Relaxed structures from a DFT study of the reaction HCl* → Cl* + H* on Ir(111) precovered with 5.8 CO per nm²

They can include metastable forms and reference structures, such as a clean host or a free molecule. Learned potentials proposed many of the starting structures, and made any amorphous part.

A slab (C6Ir96O6), relaxed in rev-vdW-DF2 with the first 64 atoms held:
108
Lattice="10.9144 0 0 -5.4572 9.4522 0 0 0 27.5" pbc="T T F"
Ir 1.364 0.788 6
Ir 4.093 0.788 6
Ir 6.822 0.788 6
Ir 9.55 0.788 6
Ir 0 3.151 6
Ir 2.729 3.151 6
Ir 5.457 3.151 6
Ir 8.186 3.151 6
Ir -1.364 5.514 6
Ir 1.364 5.514 6
Ir 4.093 5.514 6
Ir 6.822 5.514 6
Ir -2.729 7.877 6
Ir 0 7.877 6
Ir 2.729 7.877 6
Ir 5.457 7.877 6
Ir 0 0 8.228
Ir 2.729 0 8.228
Ir 5.457 0 8.228
Ir 8.186 0 8.228
Ir -1.364 2.363 8.228
Ir 1.364 2.363 8.228
Ir 4.093 2.363 8.228
Ir 6.822 2.363 8.228
Ir -2.729 4.726 8.228
Ir 0 4.726 8.228
Ir 2.729 4.726 8.228
Ir 5.457 4.726 8.228
Ir -4.093 7.089 8.228
Ir -1.364 7.089 8.228
Ir 1.364 7.089 8.228
Ir 4.093 7.089 8.228
Ir 0 1.575 10.456
Ir 2.729 1.575 10.456
Ir 5.457 1.575 10.456
Ir 8.186 1.575 10.456
Ir -1.364 3.938 10.456
Ir 1.364 3.938 10.456
Ir 4.093 3.938 10.456
Ir 6.822 3.938 10.456
Ir -2.729 6.301 10.456
Ir 0 6.301 10.456
Ir 2.729 6.301 10.456
Ir 5.457 6.301 10.456
Ir -4.093 8.665 10.456
Ir -1.364 8.665 10.456
Ir 1.364 8.665 10.456
Ir 4.093 8.665 10.456
Ir 1.364 0.788 12.684
Ir 4.093 0.788 12.684
Ir 6.822 0.788 12.684
Ir 9.55 0.788 12.684
Ir 0 3.151 12.684
Ir 2.729 3.151 12.684
Ir 5.457 3.151 12.684
Ir 8.186 3.151 12.684
Ir -1.364 5.514 12.684
Ir 1.364 5.514 12.684
Ir 4.093 5.514 12.684
Ir 6.822 5.514 12.684
Ir -2.729 7.877 12.684
Ir 0 7.877 12.684
Ir 2.729 7.877 12.684
Ir 5.457 7.877 12.684
Ir 2.733 0.006 14.899
Ir 1.38 2.354 14.899
Ir 4.089 2.357 14.899
Ir 6.826 2.364 14.899
Ir 9.544 2.356 14.889
Ir 0.003 4.734 14.889
Ir 2.74 4.735 14.894
Ir 5.47 4.727 14.9
Ir 8.174 4.733 14.93
Ir -1.363 7.085 14.899
Ir 1.388 7.101 14.926
Ir 4.089 7.091 14.928
Ir 6.827 7.077 14.9
Ir 0.013 9.445 14.895
Ir 2.731 9.426 14.926
Ir 5.455 9.438 14.894
Ir 5.458 1.573 17.043
Ir 4.101 3.923 17.045
Ir -4.075 8.665 17.045
Ir -1.362 8.665 17.043
Ir -0.001 1.59 17.051
Ir 8.214 1.585 17.053
Ir -1.324 3.915 17.066
Ir 1.352 3.932 17.051
Ir 0.006 6.272 17.052
Ir 5.479 6.289 17.064
Ir 2.732 1.574 17.302
Ir 6.823 3.912 17.295
Ir -2.704 6.313 17.294
Ir 2.74 6.252 17.29
Ir 1.335 8.681 17.297
Ir 4.142 8.679 17.291
C 2.748 1.563 19.147
C 6.731 3.752 19.132
C 2.752 6.022 19.123
C -2.608 6.47 19.132
C 1.14 8.794 19.131
C 4.347 8.784 19.124
O 2.761 1.555 20.303
O 6.675 3.646 20.282
O 2.762 5.875 20.269
O -2.542 6.568 20.281
O 4.48 8.848 20.27
O 1.014 8.867 20.278
